Relaxed structures: amorphous Ge48Se39Te13

A learned potential made each cell by melting and quenching, and DFT then relaxed it at 0 K.

A cell of the glass, with its volume free (Ge48Se39Te13), relaxed in r2SCAN+rVV10:
100
Lattice="14.0087 0 0 0 14.0087 0 0 0 14.0087" pbc="T T T"
Ge 13.648 13.349 0.28
Ge 2.019 1.586 0.543
Se 8.383 3.913 0.576
Se 10.785 8.579 0.676
Ge 1.329 6.534 1.08
Se 0.304 9.409 1.079
Ge 5.246 12.319 1.222
Ge 5.89 2.178 1.296
Te 12.086 3.419 1.355
Ge 4.877 4.392 1.618
Te 9.608 0.282 1.783
Te 3.808 10.23 1.768
Ge 10.037 5.194 1.99
Te 2.306 3.956 2.101
Te 3.971 0.476 2.272
Ge 12.418 8.727 2.351
Se 13.644 0.014 2.521
Ge 7.542 1.447 2.907
Te 7.173 11.511 2.904
Ge 11.699 1.487 3.242
Te 6.354 5.593 3.451
Se 12.799 6.773 3.659
Se 8.912 8.244 3.697
Te 2.969 7.434 3.927
Ge 5.338 9.546 3.895
Te 12.009 10.899 3.938
Ge 7.724 3.476 4.347
Se 9.912 4.272 4.376
Ge 6.87 13.64 4.44
Se 1.677 11.762 4.704
Se 13.158 3.852 4.938
Ge 0.625 7.711 4.927
Ge 3.6 4.849 4.972
Se 1.642 1.376 5.107
Ge 9.851 9.771 5.272
Ge 0.078 10.09 5.383
Ge 3.975 11.088 5.51
Se 9.034 13.868 5.55
Ge 3.942 1.839 5.753
Ge 8.657 6.892 5.776
Ge 1.201 4.467 5.935
Ge 4.903 13.48 6.036
Ge 0.451 13.625 6.279
Ge 11.673 2.71 6.567
Ge 7.979 11.014 6.61
Se 10.823 8.029 6.655
Te 7.078 3.208 6.924
Se 0.377 6.596 7.083
Te 4.476 6.245 7.222
Se 7.247 8.716 7.24
Ge 7.935 0.783 7.438
Se 3.461 9.74 7.464
Se 13.46 10.23 7.667
Se 10.788 4.795 7.825
Ge 1.397 3.258 8.047
Ge 11.449 12.989 8.007
Se 3.382 1.888 8.236
Se 2.037 13.206 8.241
Se 6.117 13.442 8.153
Se 13.357 2.081 8.415
Ge 1.64 10.872 8.513
Ge 2.354 7.06 8.716
Ge 9.323 8.568 8.73
Se 9.531 11.24 8.696
Ge 4.525 4.159 8.988
Te 9.748 0.845 9.288
Ge 9.39 3.627 9.532
Ge 12.608 5.017 9.554
Se 2.147 4.723 9.876
Se 12.773 12.595 10.129
Ge 0.661 0.327 10.333
Se 11.566 7.254 10.417
Se 5.246 8.417 10.491
Ge 7.523 11.147 10.527
Se 8.029 5.86 10.829
Se 1.625 10.268 10.819
Ge 5.883 4.694 11.196
Se 11.243 3.68 11.272
Se 4.5 12.001 11.336
Se 6.956 2.486 11.389
Ge 13.774 7.781 11.461
Ge 2.133 12.559 11.599
Ge 7.161 7.885 11.722
Se 8.846 9.491 11.872
Ge 11.355 13.755 11.928
Se 8.093 12.909 12.248
Se 3.304 2.221 12.483
Ge 10.754 5.912 12.469
Ge 4.124 8.954 12.711
Se 13.33 1.132 12.759
Ge 5.856 13.134 12.907
Ge 5.5 1.539 12.977
Se 2.912 6.615 13.011
Te 13.554 5.672 13.095
Ge 12.634 9.471 13.287
Ge 5.096 5.655 13.489
Ge 10.074 2.266 13.792
Se 11.772 11.929 13.757
Se 6.31 7.745 13.991
Se 1.78 12.33 13.973

A cell of the glass, with its volume free (Ge48Se39Te13), relaxed in r2SCAN+rVV10:
100
Lattice="14.0323 0 0 0 14.0323 0 0 0 14.0323" pbc="T T T"
Se 10.868 11.591 0.08
Se 12.001 8.125 0.281
Ge 1.365 5.086 0.363
Ge 2.622 1.177 0.644
Ge 9.484 2.618 0.619
Se 13.097 4.504 0.587
Se 11.497 1.404 0.768
Se 8.163 8.723 0.849
Se 0.882 9.912 1.267
Se 5.406 2.77 1.371
Se 7.146 13.218 1.499
Ge 8.472 6.48 1.711
Ge 9.85 10.197 1.784
Ge 4.409 7.117 1.905
Ge 0.238 13.077 2.023
Ge 4.689 9.558 2.197
Ge 2.642 5.469 2.462
Ge 6.693 1.226 2.675
Ge 2.581 10.647 2.777
Se 2.695 13.005 2.807
Ge 10.55 0.289 2.852
Se 0.33 1.608 2.937
Se 8.776 2.451 3.011
Ge 8.229 11.718 3.026
Ge 6.392 6.307 3.138
Ge 13.98 8.787 3.195
Ge 3.791 3.206 3.252
Se 10.299 6.345 3.26
Se 0.615 6.432 3.462
Ge 11.604 9.751 3.542
Ge 6.374 10.261 3.887
Te 12.402 12.132 4.166
Ge 12.402 1.415 4.407
Se 5.374 0.824 4.615
Te 5.927 4.269 4.707
Se 1.43 9.972 4.818
Ge 1.83 1.222 4.986
Te 12.115 3.959 5.093
Te 6.905 7.94 5.177
Te 8.995 12.812 5.244
Ge 9.538 7.311 5.307
Se 5.097 11.368 5.601
Se 10.546 9.41 5.668
Ge 1.825 7.545 5.785
Te 1.937 4.001 5.92
Ge 6.552 13.277 6.013
Ge 4.102 5.843 6.099
Se 13.722 0.439 6.282
Ge 9.673 3.639 6.38
Se 13.5 7.513 6.585
Ge 13.724 4.968 7.199
Se 9.711 6.011 7.25
Ge 13.301 2.427 7.842
Se 6.731 2.63 7.799
Se 11.045 12.874 7.925
Se 13.571 10.754 8.029
Se 2.98 13.186 7.952
Te 2.838 8.937 8.12
Ge 6.017 9.871 8.221
Ge 7.107 0.329 8.255
Se 5.148 5.59 8.372
Se 8.092 11.183 8.512
Ge 4.466 3.135 8.759
Te 10.673 2.814 8.857
Ge 0.135 8.521 8.873
Ge 9.552 0.407 8.978
Ge 4.49 11.778 9.133
Se 1.622 5.416 9.245
Se 0.821 1.852 9.714
Ge 3.539 6.94 9.741
Ge 13.796 11.858 10.14
Ge 11.352 12.135 10.164
Ge 1.782 13.544 10.204
Se 6.002 13.52 10.273
Se 10.374 9.836 10.649
Te 6.537 8.629 10.654
Se 12.125 6.225 10.966
Ge 8.008 11.013 10.997
Ge 4.024 0.926 11.081
Ge 7.854 2.646 11.077
Se 3.109 11.046 11.078
Se 5.335 3.109 11.209
Ge 0.26 5.177 11.233
Se 9.893 13.714 11.235
Te 8.369 5.25 11.614
Ge 3.637 5.378 11.894
Se 13.969 10.162 11.882
Ge 13.939 2.627 11.998
Ge 4.334 8.845 12.191
Se 1.537 6.808 12.741
Ge 11.75 9.869 12.681
Se 2.234 3.218 13.028
Se 7.875 1.582 13.308
Ge 11.705 5.975 13.307
Te 0.657 13.879 13.255
Se 4.461 0.008 13.373
Ge 2.97 12.013 13.449
Te 5.491 6.31 13.7
Ge 9.472 5.017 13.902
Te 5.484 10.591 13.99

A cell of the glass, with its volume free (Ge48Se39Te13), relaxed in r2SCAN+rVV10:
100
Lattice="14.0831 0 0 0 14.0831 0 0 0 14.0831" pbc="T T T"
Se 12.372 5.328 0.237
Ge 12.906 1.299 0.328
Se 5.903 11.605 0.295
Se 10.677 2.319 0.5
Se 10.489 12.489 0.499
Ge 5.972 2.465 0.649
Ge 13.059 10.013 0.594
Ge 1.581 7.506 0.652
Ge 3.358 10.811 1.277
Se 11.202 8.709 1.542
Se 0.418 2.555 1.633
Ge 3.484 13.878 1.564
Ge 7.189 13.312 1.658
Ge 8.137 3.951 1.878
Se 6.271 5.671 2.24
Te 0.946 9.595 2.408
Se 5.481 0.867 2.627
Se 10.015 5.458 2.656
Ge 1.586 0.872 2.969
Ge 2.101 6.283 3.002
Ge 8.102 7.273 2.995
Te 13.902 12.99 3.111
Se 13.712 6.388 3.267
Se 6.092 9.462 3.338
Se 2.295 4.109 4.335
Te 7.908 2.868 4.631
Ge 14.046 4.505 4.608
Ge 6.051 4.9 4.747
Te 3.812 12.295 4.732
Te 12.688 2.263 4.751
Ge 4.373 9.629 5.028
Ge 1.21 11.907 5.049
Ge 9.669 4.859 5.057
Ge 2.558 7.869 5.066
Te 7.571 12.94 5.129
Ge 7.36 10.403 5.198
Ge 10.207 12.125 5.301
Se 9.577 9.689 5.372
Se 7.839 6.598 5.481
Ge 1.424 1.709 5.593
Ge 0.986 9.597 5.981
Se 12.747 9.314 6.164
Se 4.256 1.472 6.429
Ge 11.469 3.54 6.937
Se 3.481 6.623 7.015
Se 5.806 9.725 6.963
Te 13.683 5.42 7.056
Te 0.86 13.509 7.141
Se 9.309 1.574 7.34
Ge 3.657 13.31 7.45
Ge 0.738 3.079 7.786
Se 6.309 4.51 7.954
Se 10.511 12.252 7.958
Ge 12.975 10.544 8.356
Ge 4.789 2.655 8.452
Te 1.776 9.96 8.549
Se 12.791 1.92 8.673
Ge 8.383 3.422 8.684
Ge 5.434 7.303 8.67
Ge 9.183 10.177 8.747
Se 9.898 5.322 8.843
Ge 1.778 7.211 8.797
Ge 9.258 14.003 9.126
Se 6.967 13.261 9.191
Ge 2.576 3.064 9.567
Te 11.379 8.639 9.56
Ge 6.12 1.25 10.041
Se 2.487 0.708 10.243
Se 13.487 5.541 10.486
Se 3.66 7.016 10.548
Se 7.715 7.36 10.641
Se 8.063 2.437 10.812
Ge 11.75 2.464 10.815
Ge 11.177 4.901 10.848
Te 5.15 10.301 10.75
Ge 10.655 0.284 11.198
Se 9.045 11.133 11.209
Te 12.866 13.004 11.271
Ge 3.27 4.721 11.362
Ge 4.423 0.514 11.706
Ge 7.417 9.423 11.773
Ge 11.309 10.164 11.85
Se 5.446 4.092 11.91
Ge 2.499 9.454 12.05
Se 13.766 2.261 12.196
Ge 4.588 12.232 12.486
Ge 13.889 4.645 12.655
Te 14.018 8.457 12.682
Ge 6.549 6.318 12.798
Ge 10.468 6.022 12.985
Se 2.28 11.809 13.215
Se 8.473 4.756 13.358
Se 2.03 4.928 13.427
Ge 9.79 0.4 13.531
Se 7.374 0.564 13.518
Ge 10.227 8.467 13.467
Se 3.707 1.602 13.738
Se 3.76 8.502 14.02
Ge 12.915 12.731 14.047
Se 7.901 8.812 14.053

A cell of the glass, with its volume free (Ge48Se39Te13), relaxed in r2SCAN+rVV10:
100
Lattice="14.0955 0 0 0 14.0955 0 0 0 14.0955" pbc="T T T"
Ge 8.462 8.183 0
Ge 1.413 5.281 0.365
Ge 12.227 12.824 0.759
Se 10.353 9.377 0.961
Se 7.182 4.432 1.167
Ge 13.388 10.665 1.266
Se 13.742 0.463 1.361
Te 5.195 7.871 1.417
Se 7.049 0.933 1.616
Ge 8.767 6.174 1.619
Te 1.854 11.348 1.62
Ge 10.247 2.785 1.675
Te 3.552 4.131 1.66
Se 10.985 5.256 1.983
Se 5.291 11.606 2.054
Se 10.438 13.42 2.2
Te 0.833 7.48 2.311
Ge 11.948 1.155 2.817
Ge 6.927 2.897 3.034
Se 13.943 3.679 3.1
Ge 6.328 13.466 3.216
Ge 3.892 6.359 3.283
Ge 5.618 9.577 3.422
Se 12.317 10.531 3.442
Ge 1.944 9.667 3.633
Ge 2.18 2.878 3.737
Ge 8.017 6.887 3.902
Se 9.17 2.636 3.969
Ge 0.396 5.67 4.194
Se 7.875 9.282 4.187
Se 4.409 0.256 4.322
Ge 11.041 4.445 4.611
Se 5.993 5.752 4.677
Ge 11.328 7.932 4.727
Ge 5.032 2.706 4.812
Ge 0.125 10.881 4.788
Se 0.894 13.137 4.918
Ge 3.866 8.849 5.013
Se 7.617 12.675 4.986
Ge 12.948 0.284 5.062
Se 2.32 4.834 5.547
Se 9.503 6.193 5.657
Se 12.993 6.317 5.834
Te 11.169 12.957 6.211
Ge 5.845 13.692 6.437
Se 6.738 2.054 6.505
Ge 9.651 1.109 6.589
Te 4.121 10.862 6.721
Ge 13.365 2.068 6.849
Ge 4.967 6.924 6.88
Se 11.218 9.17 6.9
Ge 13.383 10.049 6.931
Se 11.245 3.083 7.134
Te 2.798 1.304 7.317
Ge 1.27 3.503 7.462
Se 0.898 8.396 7.63
Se 7.253 7.754 7.75
Se 8.261 11.295 8.058
Se 5.186 4.847 8.459
Ge 2.595 9.823 8.528
Se 13.408 11.901 8.466
Ge 5.531 2.264 8.751
Se 9.096 4.519 9.115
Te 9.792 0.712 9.346
Ge 7.168 5.877 9.267
Te 13.449 1.033 9.382
Se 12.561 6.137 9.381
Ge 1.901 0.133 9.512
Ge 1.42 11.733 9.616
Ge 7.352 9.557 9.656
Ge 7.873 2.518 9.818
Se 3.745 8.14 9.782
Ge 1.607 4.542 9.882
Ge 8.333 12.673 9.973
Se 9.682 8.67 10.082
Se 6.003 13.501 10.069
Ge 13.613 8.072 10.553
Ge 1.831 6.972 10.774
Se 3.512 3.389 10.907
Ge 13.875 3.186 11.016
Ge 12.467 10.678 11.271
Ge 11.285 5.805 11.374
Se 6.896 6.452 11.532
Ge 2.591 1.326 11.607
Ge 9.182 7.225 11.897
Se 11.751 3.546 12.046
Te 0.92 11.21 12.114
Ge 9.192 11.465 12.11
Ge 6.247 0.234 12.28
Te 11.396 13.141 12.333
Te 7.55 2.468 12.424
Se 4.578 10.322 12.571
Se 0.637 1.89 12.814
Se 2.97 6.488 12.887
Se 12.929 7.117 12.918
Te 3.959 0.261 13.509
Ge 12.181 9.405 13.53
Se 7.561 12.697 13.52
Ge 3.019 9.046 13.986
Ge 6.471 10.417 14.036

A cell of the glass, with its volume free (Ge48Se39Te13), relaxed in r2SCAN+rVV10:
100
Lattice="14.0115 0 0 0 14.0115 0 0 0 14.0115" pbc="T T T"
Se 8.563 2.819 0.132
Te 2.686 6.686 0.539
Se 2.413 13.25 0.524
Te 1.54 2.788 0.762
Ge 7.792 10.09 0.773
Ge 9.562 13.164 0.91
Ge 13.511 4.515 0.958
Ge 4.69 12.632 1.006
Se 5.792 0.704 1.247
Ge 10.693 6.926 1.631
Se 12.812 8.213 1.724
Ge 3.341 4.439 1.911
Se 5.67 9.133 2.09
Se 13.212 0.754 2.331
Se 8.029 11.961 2.351
Ge 11.141 4.603 2.556
Se 6.805 5.801 2.678
Ge 11.19 13.56 2.823
Se 9.517 8.633 2.949
Ge 4.486 11.062 2.959
Se 2.334 10.182 3.177
Ge 1.6 5.435 3.476
Ge 8.752 4.717 3.648
Ge 7.279 7.943 3.562
Se 8.021 2.322 3.659
Ge 13.784 7.172 3.688
Se 2.853 0.685 3.974
Ge 0.608 13.652 3.981
Te 11.583 11.459 4.325
Ge 9.946 1.041 4.417
Se 11.773 6.037 4.558
Te 3.501 6.931 4.713
Se 0.736 3.616 4.781
Se 5.134 3.438 4.935
Ge 0.794 11.187 4.882
Se 5.434 11.886 5.034
Se 8.478 13.715 5.801
Ge 12.817 4.355 5.934
Ge 6.757 8.484 5.93
Ge 3.644 13.458 5.851
Te 14.007 8.493 5.961
Ge 11.488 2.218 6.074
Ge 7.117 2.592 6.153
Te 8.882 5.031 6.317
Te 13.633 0.631 6.416
Ge 4.678 5.193 6.425
Ge 4.589 9.798 6.418
Te 8.949 9.851 6.373
Ge 12.122 12.47 6.694
Se 2.093 12.042 6.901
Ge 2.419 7.874 7.062
Ge 6.793 6.381 7.212
Te 5.083 0.652 7.627
Ge 10.063 13.627 7.568
Se 1.644 3.08 8.042
Se 13.245 5.495 7.988
Se 10.53 1.894 8.242
Ge 2.975 5.231 8.29
Te 12.506 10.543 8.522
Se 5.516 10.975 8.492
Ge 11.002 6.714 8.603
Ge 7.981 10.355 8.709
Ge 3.372 1.935 9.376
Se 4.736 7.31 9.407
Se 8.914 12.624 9.506
Se 4.752 3.951 9.617
Ge 13.609 3.45 9.663
Se 1.88 9.496 9.665
Ge 1.618 0.013 9.794
Ge 7.153 6.615 9.766
Ge 4.247 9.506 10.064
Ge 13.267 12.492 10.197
Se 10.233 5.109 10.301
Se 8.212 8.835 10.441
Te 12.16 8.365 10.564
Se 3.453 12.677 10.9
Te 1.172 5.233 11.085
Ge 10.877 12.832 11.207
Se 6.314 1.34 11.39
Se 0.477 1.173 11.648
Se 10.055 1.022 11.67
Ge 0.62 8.696 11.724
Ge 7.278 3.641 11.948
Ge 2.261 2.791 12.06
Ge 11.517 6.057 12.15
Ge 4.267 5.874 12.331
Se 13.873 11.251 12.317
Ge 4.929 9.541 12.446
Ge 2.18 11.852 12.646
Se 6.07 7.589 13.044
Ge 4.515 1.716 13.125
Se 12.169 3.719 13.095
Se 6.083 11.56 13.235
Te 10.317 11.244 13.252
Ge 7.82 0.537 13.424
Ge 0.223 6.397 13.392
Se 9.702 6.995 13.514
Se 2.824 9.719 13.546
Se 5.457 4.049 13.719
Ge 10.804 1.744 13.954

A cell of the glass, with its volume free (Ge48Se39Te13), relaxed in r2SCAN+rVV10:
100
Lattice="14.0816 0 0 0 14.0816 0 0 0 14.0816" pbc="T T T"
Te 2.317 0.566 0.212
Ge 14.011 2.279 0.589
Ge 3.597 2.902 0.664
Ge 7.674 6.176 0.668
Te 12.525 13.589 0.664
Se 6.525 1.672 0.939
Te 1.403 4.675 0.918
Ge 10.073 0.601 1.253
Se 11.533 3.357 1.263
Te 12.83 9.097 1.35
Te 7.726 8.747 1.537
Ge 4.924 9.847 1.614
Se 8.736 12.498 1.565
Ge 6.409 13.454 1.65
Se 5.036 5.794 1.823
Ge 11.293 7.05 1.995
Te 2.836 11.551 2.396
Ge 4.381 7.816 2.998
Se 3.813 2.25 3.205
Ge 13.126 13.884 3.204
Ge 11.724 4.86 3.275
Se 2.02 7.484 3.266
Ge 5.852 3.76 3.415
Te 8.985 4.728 3.449
Ge 9.473 8.253 3.399
Ge 12.666 9.995 3.737
Ge 4.846 13.083 3.704
Se 10.88 0.297 3.948
Te 13.928 2.268 4.004
Se 6.352 11.053 4.058
Ge 8.887 12.496 4.116
Se 10.347 10.366 4.436
Ge 2.252 3.658 4.461
Ge 13.992 11.922 4.5
Ge 2.128 10.821 4.837
Ge 5.674 7.395 5.057
Se 13.086 8.262 5.308
Ge 8.105 7.972 5.499
Ge 1.477 8.337 5.486
Te 6.561 1.217 5.645
Te 5.157 4.964 5.819
Ge 8.35 4.399 6.093
Se 3.114 12.707 6.087
Ge 2.137 5.827 6.318
Ge 11.627 0.195 6.43
Ge 6.025 10.648 6.404
Se 4.414 8.849 6.504
Se 13.055 12.08 6.728
Ge 13.851 2.405 6.813
Se 13.765 4.926 6.751
Se 9.654 6.535 6.781
Te 2.514 2.174 6.926
Te 10.435 2.848 7.107
Se 8.05 9.719 7.13
Se 9.677 13.037 7.231
Ge 8.57 1.045 7.313
Ge 4.959 12.466 7.71
Ge 0.931 13.141 8.031
Ge 5.283 1.066 8.113
Se 1.544 10.616 8.575
Ge 4.125 3.59 8.752
Se 2.822 5.804 8.792
Ge 0.475 5.019 9.231
Ge 9.098 6.327 9.189
Se 14.012 7.504 9.283
Se 11.09 10.86 9.337
Se 7.359 4.783 9.353
Ge 3.856 10.959 9.415
Se 7.466 1.063 9.464
Se 11.119 5.289 9.96
Se 4.728 8.81 9.997
Ge 9.037 3.064 10.091
Se 13.687 13.33 10.313
Se 8.568 8.234 10.414
Se 7.491 11.866 10.719
Ge 0.957 11.512 10.784
Ge 12.262 7.2 10.884
Ge 10.717 9.129 10.917
Ge 9.842 12.021 11.032
Se 10.659 0.157 11.395
Te 3.875 2.956 11.423
Se 3.189 12.17 11.384
Ge 1.35 7.937 11.539
Ge 1.754 1.084 11.635
Se 13.756 2.623 12.162
Ge 1.282 4.554 12.225
Se 0.009 9.946 12.197
Ge 5.464 9.075 12.296
Se 6.326 6.767 12.512
Ge 6.353 0.727 12.682
Se 8.715 3.281 12.668
Se 13.534 6.621 12.803
Se 10.38 10.487 12.84
Ge 8.934 0.864 12.987
Ge 7.246 10.876 13.005
Ge 11.082 4.43 13.14
Ge 4.05 6.174 13.516
Se 5.469 12.61 13.641
Se 3.507 8.69 13.778
Se 10.182 6.702 13.899
